Relaxed surfaces of Co5Pt4 (Cmcm)

Miller indices refer to the conventional cell with roughly a = 8.0 Å, b = 4.6 Å, c = 12.9 Å. A slab's termination, or an adsorbate's site, needn't be the most stable one. Unless it was free, the lattice is the bulk crystal's, which may come from another functional.

A (010) slab with O added as an adsorbate (40 Co, 1 O and 32 Pt atoms, net moment 93.9 μB), relaxed in r2SCAN with the first 39 atoms held:
73
Lattice="8.0374 0 0 0 12.8016 0 0 0 23.4663" pbc="T T F"
Co 0 3.2 6.175
Co 2.724 3.2 6.257
Co 5.313 3.2 6.257
Pt 1.335 1.112 6.678
Pt 6.702 1.112 6.678
Pt 1.335 5.289 6.678
Pt 6.702 5.289 6.678
Co 4.019 1.145 6.776
Co 4.019 5.256 6.776
Pt 2.684 7.55 7.361
Pt 5.354 7.55 7.361
Pt 2.684 11.653 7.361
Pt 5.354 11.653 7.361
Co 0 7.46 7.454
Co 0 11.742 7.454
Co 1.292 9.601 8.114
Co 6.746 9.601 8.114
Co 4.019 3.2 8.244
Co 4.019 9.601 8.179
Co 1.293 3.2 8.316
Co 6.744 3.2 8.316
Pt 2.691 1.143 9.016
Pt 5.347 1.143 9.016
Co 0 1.207 8.988
Co 0 5.194 8.988
Pt 2.691 5.258 9.016
Pt 5.347 5.258 9.016
Pt 1.33 7.565 9.671
Co 4.019 7.624 9.651
Pt 6.707 7.565 9.671
Pt 1.33 11.637 9.671
Co 4.019 11.579 9.651
Pt 6.707 11.637 9.671
Co 2.736 9.601 10.394
Co 5.301 9.601 10.394
Co 0 3.2 10.497
Co 0 9.601 10.469
Co 2.736 3.2 10.573
Co 5.301 3.2 10.573
Pt 1.328 1.16 11.29
Co 4.019 1.22 11.307
Pt 6.71 1.16 11.29
Pt 1.328 5.242 11.289
Co 4.019 5.18 11.306
Pt 6.71 5.242 11.289
Pt 2.687 11.664 11.947
Pt 5.351 11.664 11.947
Pt 2.702 7.542 11.959
Pt 5.336 7.542 11.959
Co 0 7.638 11.99
Co 0 11.584 11.976
Co 1.339 9.609 12.698
Co 4.019 9.615 12.694
Co 6.698 9.609 12.698
Co 1.296 3.196 12.836
Co 4.019 3.194 12.778
Co 6.741 3.196 12.836
Co 0 1.128 13.513
Co 0 5.323 13.508
Pt 2.684 1.164 13.603
Pt 5.354 1.164 13.603
Pt 2.688 5.227 13.597
Pt 5.35 5.227 13.597
Co 4.019 11.71 14.175
Co 4.019 7.433 14.251
Pt 1.313 7.484 14.254
Pt 6.725 7.484 14.254
Pt 1.326 11.719 14.277
Pt 6.712 11.719 14.277
Co 0 9.607 14.761
Co 2.704 9.679 14.809
Co 5.333 9.679 14.809
O 4.019 8.685 15.651

A (010) slab (40 Co and 32 Pt atoms, net moment 93.3 μB), relaxed in r2SCAN with the first 39 atoms held:
72
Lattice="8.0374 0 0 0 12.8016 0 0 0 23.4663" pbc="T T F"
Co 0 3.2 6.175
Co 2.724 3.2 6.257
Co 5.313 3.2 6.257
Pt 1.335 1.112 6.678
Pt 6.702 1.112 6.678
Pt 1.335 5.289 6.678
Pt 6.702 5.289 6.678
Co 4.019 1.145 6.776
Co 4.019 5.256 6.776
Pt 2.684 7.55 7.361
Pt 5.354 7.55 7.361
Pt 2.684 11.653 7.361
Pt 5.354 11.653 7.361
Co 0 7.46 7.454
Co 0 11.742 7.454
Co 1.292 9.601 8.114
Co 6.746 9.601 8.114
Co 4.019 3.2 8.244
Co 4.019 9.601 8.179
Co 1.293 3.2 8.316
Co 6.744 3.2 8.316
Pt 2.691 1.143 9.016
Pt 5.347 1.143 9.016
Co 0 1.207 8.988
Co 0 5.194 8.988
Pt 2.691 5.258 9.016
Pt 5.347 5.258 9.016
Pt 1.33 7.565 9.671
Co 4.019 7.624 9.651
Pt 6.707 7.565 9.671
Pt 1.33 11.637 9.671
Co 4.019 11.579 9.651
Pt 6.707 11.637 9.671
Co 2.736 9.601 10.394
Co 5.301 9.601 10.394
Co 0 3.2 10.497
Co 0 9.601 10.469
Co 2.736 3.2 10.573
Co 5.301 3.2 10.573
Pt 1.331 1.164 11.295
Co 4.019 1.223 11.315
Pt 6.706 1.164 11.295
Pt 1.33 5.238 11.294
Co 4.019 5.178 11.314
Pt 6.707 5.238 11.294
Pt 2.69 7.544 11.953
Pt 5.348 7.544 11.953
Co 0 7.612 11.983
Co 0 11.595 11.98
Pt 2.69 11.658 11.951
Pt 5.348 11.658 11.951
Co 1.298 9.602 12.656
Co 4.019 9.6 12.726
Co 6.74 9.602 12.656
Co 1.294 3.2 12.85
Co 4.019 3.202 12.786
Co 6.743 3.2 12.85
Co 0 1.066 13.513
Co 0 5.348 13.51
Pt 2.684 1.153 13.605
Pt 5.353 1.153 13.605
Pt 2.684 5.254 13.603
Pt 5.354 5.254 13.603
Co 4.019 7.551 14.193
Co 4.019 11.663 14.192
Pt 1.336 7.517 14.291
Pt 6.701 7.517 14.291
Pt 1.334 11.696 14.289
Pt 6.704 11.696 14.289
Co 2.724 9.612 14.716
Co 5.314 9.612 14.716
Co 0 9.607 14.795
